Relaxed structures: Fm-3m GeTe(100) on P63mc AlN(10-10)

5 cells of GeTe(100) on 6 of AlN(10-10), with [001] along [1-210]; the film is strained by +4.3% and +0.4% in the plane and +0.0% along its normal. The learned potential PET-MAD placed the film on the substrate, for up to three pairs of terminations. DFT then relaxed up to 6 Å on each side of the interface, with the rest of the substrate held and the rest of the film rigid, and the same atoms of each slab alone.

The interface (84 Al, 40 Ge, 84 N and 40 Te atoms), relaxed in r2SCAN+rVV10:
248
Lattice="-6.2031 0 0 -3.1016 -14.9154 0 0 0 53.76" pbc="T T F"
N -6.205 -11.828 6.628
N -3.103 -11.828 6.628
N -6.205 -6.856 6.628
N -3.103 -6.856 6.628
N -6.205 -1.884 6.628
N -3.103 -1.884 6.628
Al -6.206 -10.077 6.824
Al -3.104 -10.077 6.824
Al -6.206 -5.106 6.824
Al -3.104 -5.106 6.824
Al -6.206 -0.134 6.824
Al -3.104 -0.134 6.824
Al -7.755 -12.411 7.394
Al -4.653 -12.411 7.394
Al -4.653 -7.439 7.394
Al -1.552 -7.439 7.394
Al -4.653 -2.468 7.394
Al -1.552 -2.468 7.394
N -7.757 -14.311 7.457
N -4.655 -14.311 7.457
N -7.757 -9.339 7.457
N -4.655 -9.339 7.457
N -4.655 -4.367 7.457
N -1.553 -4.367 7.457
N -7.755 -11.851 9.268
N -4.654 -11.851 9.268
Al -7.755 -9.966 9.303
Al -4.654 -9.966 9.303
N -4.654 -6.879 9.268
N -1.552 -6.879 9.268
Al -4.654 -4.994 9.303
Al -1.552 -4.994 9.303
N -4.654 -1.907 9.268
N -1.552 -1.907 9.268
Al -4.654 -0.023 9.303
Al -1.552 -0.023 9.303
N -6.205 -14.329 10.154
N -3.103 -14.329 10.154
Al -6.204 -12.426 10.15
Al -3.103 -12.426 10.15
N -6.205 -9.357 10.154
N -3.103 -9.357 10.154
Al -6.204 -7.454 10.15
Al -3.103 -7.454 10.15
N -6.205 -4.386 10.154
N -3.103 -4.386 10.154
Al -6.204 -2.482 10.15
Al -3.103 -2.482 10.15
N -6.203 -11.849 11.948
N -3.102 -11.849 11.948
Al -6.203 -9.952 11.948
Al -3.102 -9.952 11.948
N -6.203 -6.878 11.948
N -3.102 -6.878 11.948
Al -6.203 -4.98 11.948
Al -3.102 -4.98 11.948
N -6.203 -1.906 11.948
N -3.102 -1.906 11.948
Al -6.203 -0.008 11.948
Al -3.102 -0.008 11.948
N -7.754 -14.335 12.844
N -4.652 -14.335 12.844
Al -7.754 -12.438 12.844
Al -4.652 -12.438 12.844
N -7.754 -9.364 12.844
N -4.652 -9.364 12.844
Al -7.754 -7.466 12.844
Al -4.652 -7.466 12.844
N -4.652 -4.392 12.844
N -1.551 -4.392 12.844
Al -4.652 -2.494 12.844
Al -1.551 -2.494 12.844
N -7.754 -11.849 14.634
N -4.652 -11.849 14.634
Al -7.754 -9.952 14.634
Al -4.652 -9.952 14.634
N -4.652 -6.878 14.634
N -1.551 -6.878 14.634
Al -4.652 -4.98 14.634
Al -1.551 -4.98 14.634
N -4.652 -1.906 14.634
N -1.551 -1.906 14.634
Al -4.652 -0.008 14.634
Al -1.551 -0.008 14.634
N -6.203 -14.335 15.53
N -3.102 -14.335 15.53
Al -6.203 -12.438 15.53
Al -3.102 -12.438 15.53
N -6.203 -9.364 15.53
N -3.102 -9.364 15.53
Al -6.203 -7.466 15.53
Al -3.102 -7.466 15.53
N -6.203 -4.392 15.53
N -3.102 -4.392 15.53
Al -6.203 -2.494 15.53
Al -3.102 -2.494 15.53
N -6.203 -11.849 17.32
N -3.102 -11.849 17.32
Al -6.203 -9.952 17.32
Al -3.102 -9.952 17.32
N -6.203 -6.878 17.32
N -3.102 -6.878 17.32
Al -6.203 -4.98 17.32
Al -3.102 -4.98 17.32
N -6.203 -1.906 17.32
N -3.102 -1.906 17.32
Al -6.203 -0.008 17.32
Al -3.102 -0.008 17.32
N -7.754 -14.335 18.216
N -4.652 -14.335 18.216
Al -7.754 -12.438 18.216
Al -4.652 -12.438 18.216
N -7.754 -9.364 18.216
N -4.652 -9.364 18.216
Al -7.754 -7.466 18.216
Al -4.652 -7.466 18.216
N -4.652 -4.392 18.216
N -1.551 -4.392 18.216
Al -4.652 -2.494 18.216
Al -1.551 -2.494 18.216
N -7.76 -11.838 19.998
N -4.661 -11.846 20.012
Al -7.749 -9.944 20.003
Al -4.649 -9.947 20.02
N -4.654 -6.883 20.005
N -1.551 -6.87 20.021
Al -4.651 -4.981 19.989
Al -1.547 -4.964 20.013
N -4.656 -1.908 20.014
N -1.555 -1.905 20.02
Al -4.654 -0.015 20.009
Al -1.554 -0.003 20.028
N -6.225 -14.336 20.904
N -3.084 -14.337 20.9
Al -6.222 -12.448 20.89
Al -3.102 -12.448 20.885
N -6.206 -9.35 20.91
N -3.085 -9.349 20.902
Al -6.199 -7.457 20.905
Al -3.108 -7.459 20.902
N -6.178 -4.393 20.87
N -3.12 -4.393 20.863
Al -6.207 -2.499 20.915
Al -3.107 -2.498 20.914
Al -6.185 -14.906 22.742
Al -3.126 -14.906 22.734
N -6.26 -11.804 22.684
N -3.096 -11.804 22.67
Al -6.227 -9.919 22.708
Al -3.04 -9.919 22.698
N -6.166 -6.87 22.72
N -3.155 -6.876 22.718
Al -6.197 -4.966 22.678
Al -3.089 -4.968 22.663
N -6.207 -1.886 22.735
N -3.126 -1.884 22.734
N -1.544 -4.355 23.354
N -4.651 -14.261 23.452
Al -4.681 -12.479 23.463
Al -7.786 -12.428 23.539
N -4.617 -9.44 23.531
N -4.631 -4.404 23.544
Al -1.566 -2.577 23.546
N -7.755 -14.295 23.625
N -7.73 -9.201 23.633
Al -4.667 -7.563 23.61
Al -1.559 -7.312 23.558
Al -4.668 -2.54 23.551
Ge -4.678 -10.567 25.233
Ge -4.615 -5.071 25.445
Ge -7.912 -14.486 25.62
Ge -7.822 -9.012 25.722
Te -1.818 -5.798 25.981
Te -8.27 -11.694 26.101
Te -4.828 -2.447 26.226
Ge -2.055 -2.035 26.22
Te -5.122 -8.234 26.333
Te -5.278 -14.306 26.49
Ge -1.795 -5.799 28.912
Te -1.891 -2.758 28.858
Ge -5.662 -14.431 29.215
Te -8.466 -14.611 29.281
Te -5.461 -11.653 29.256
Te -2.229 -8.697 29.263
Te -5.241 -5.726 29.254
Ge -8.207 -11.511 29.433
Ge -5.046 -8.485 29.422
Ge -5.335 -2.461 29.391
Ge -8.43 -14.628 32.214
Te -5.328 -14.628 32.214
Te -8.43 -11.645 32.214
Ge -5.328 -11.645 32.214
Te -5.328 -8.662 32.214
Ge -2.226 -8.662 32.214
Ge -5.328 -5.679 32.214
Te -2.226 -5.679 32.214
Te -5.328 -2.696 32.214
Ge -2.226 -2.696 32.214
Te -8.43 -14.628 35.186
Ge -5.328 -14.628 35.186
Ge -8.43 -11.645 35.186
Te -5.328 -11.645 35.186
Ge -5.328 -8.662 35.186
Te -2.226 -8.662 35.186
Te -5.328 -5.679 35.186
Ge -2.226 -5.679 35.186
Ge -5.328 -2.696 35.186
Te -2.226 -2.696 35.186
Ge -8.43 -14.628 38.157
Te -5.328 -14.628 38.157
Te -8.43 -11.645 38.157
Ge -5.328 -11.645 38.157
Te -5.328 -8.662 38.157
Ge -2.226 -8.662 38.157
Ge -5.328 -5.679 38.157
Te -2.226 -5.679 38.157
Te -5.328 -2.696 38.157
Ge -2.226 -2.696 38.157
Te -8.43 -14.628 41.129
Ge -5.328 -14.628 41.129
Ge -8.43 -11.645 41.129
Te -5.328 -11.645 41.129
Ge -5.328 -8.662 41.129
Te -2.226 -8.662 41.129
Te -5.328 -5.679 41.129
Ge -2.226 -5.679 41.129
Ge -5.328 -2.696 41.129
Te -2.226 -2.696 41.129
Te -5.164 -14.688 44.25
Ge -8.541 -14.575 44.346
Te -8.265 -11.705 44.25
Ge -5.439 -11.592 44.346
Te -5.164 -8.722 44.25
Ge -2.338 -8.609 44.346
Te -2.062 -5.739 44.25
Ge -5.439 -5.626 44.346
Te -5.164 -2.756 44.25
Ge -2.338 -2.643 44.346
Ge -5.482 -14.56 47.005
Ge -8.583 -11.577 47.005
Ge -5.482 -8.594 47.005
Ge -2.38 -5.611 47.005
Ge -5.482 -2.628 47.005
Te -8.254 -14.693 47.16
Te -5.152 -11.71 47.16
Te -2.051 -8.726 47.16
Te -5.152 -5.743 47.16
Te -2.051 -2.76 47.16

The strained slab of Fm-3m GeTe(100) alone (40 Ge and 40 Te atoms), relaxed in r2SCAN+rVV10:
80
Lattice="-6.2031 0 0 -3.1016 -14.9154 0 0 0 34.56" pbc="T T F"
Te -5.617 -14.617 6.829
Te -8.417 -11.635 6.827
Te -5.068 -8.637 6.829
Te -2.158 -5.646 6.832
Te -5.459 -2.699 6.827
Ge -8.385 -14.372 7
Ge -4.994 -11.396 6.999
Ge -2.297 -8.386 6.998
Ge -5.556 -5.449 7.003
Ge -2.67 -2.462 7.002
Ge -5.309 -14.418 9.635
Ge -8.18 -11.438 9.626
Ge -5.391 -8.444 9.646
Ge -2.406 -5.476 9.646
Ge -5.687 -2.499 9.628
Te -8.655 -14.608 9.748
Te -5.325 -11.627 9.749
Te -2.039 -8.63 9.747
Te -5.28 -5.651 9.751
Te -2.344 -2.678 9.756
Ge -8.473 -14.522 12.829
Te -5.372 -14.522 12.829
Te -8.473 -11.539 12.829
Ge -5.372 -11.539 12.829
Te -5.372 -8.556 12.829
Ge -2.27 -8.556 12.829
Ge -5.372 -5.573 12.829
Te -2.27 -5.573 12.829
Te -5.372 -2.59 12.829
Ge -2.27 -2.59 12.829
Te -8.473 -14.522 15.8
Ge -5.372 -14.522 15.8
Ge -8.473 -11.539 15.8
Te -5.372 -11.539 15.8
Ge -5.372 -8.556 15.8
Te -2.27 -8.556 15.8
Te -5.372 -5.573 15.8
Ge -2.27 -5.573 15.8
Ge -5.372 -2.59 15.8
Te -2.27 -2.59 15.8
Ge -8.473 -14.522 18.771
Te -5.372 -14.522 18.771
Te -8.473 -11.539 18.771
Ge -5.372 -11.539 18.771
Te -5.372 -8.556 18.771
Ge -2.27 -8.556 18.771
Ge -5.372 -5.573 18.771
Te -2.27 -5.573 18.771
Te -5.372 -2.59 18.771
Ge -2.27 -2.59 18.771
Te -8.473 -14.522 21.743
Ge -5.372 -14.522 21.743
Ge -8.473 -11.539 21.743
Te -5.372 -11.539 21.743
Ge -5.372 -8.556 21.743
Te -2.27 -8.556 21.743
Te -5.372 -5.573 21.743
Ge -2.27 -5.573 21.743
Ge -5.372 -2.59 21.743
Te -2.27 -2.59 21.743
Te -5.207 -14.582 24.864
Te -8.309 -11.599 24.864
Te -5.207 -8.616 24.864
Te -2.106 -5.633 24.864
Te -5.207 -2.65 24.864
Ge -8.585 -14.469 24.96
Ge -5.483 -11.486 24.96
Ge -2.381 -8.503 24.96
Ge -5.483 -5.52 24.96
Ge -2.381 -2.537 24.96
Ge -5.526 -14.454 27.619
Ge -2.424 -11.471 27.619
Ge -5.526 -8.488 27.619
Ge -2.424 -5.505 27.619
Ge -5.526 -2.522 27.619
Te -8.298 -14.587 27.774
Te -5.196 -11.604 27.774
Te -2.094 -8.62 27.774
Te -5.196 -5.637 27.774
Te -2.094 -2.654 27.774
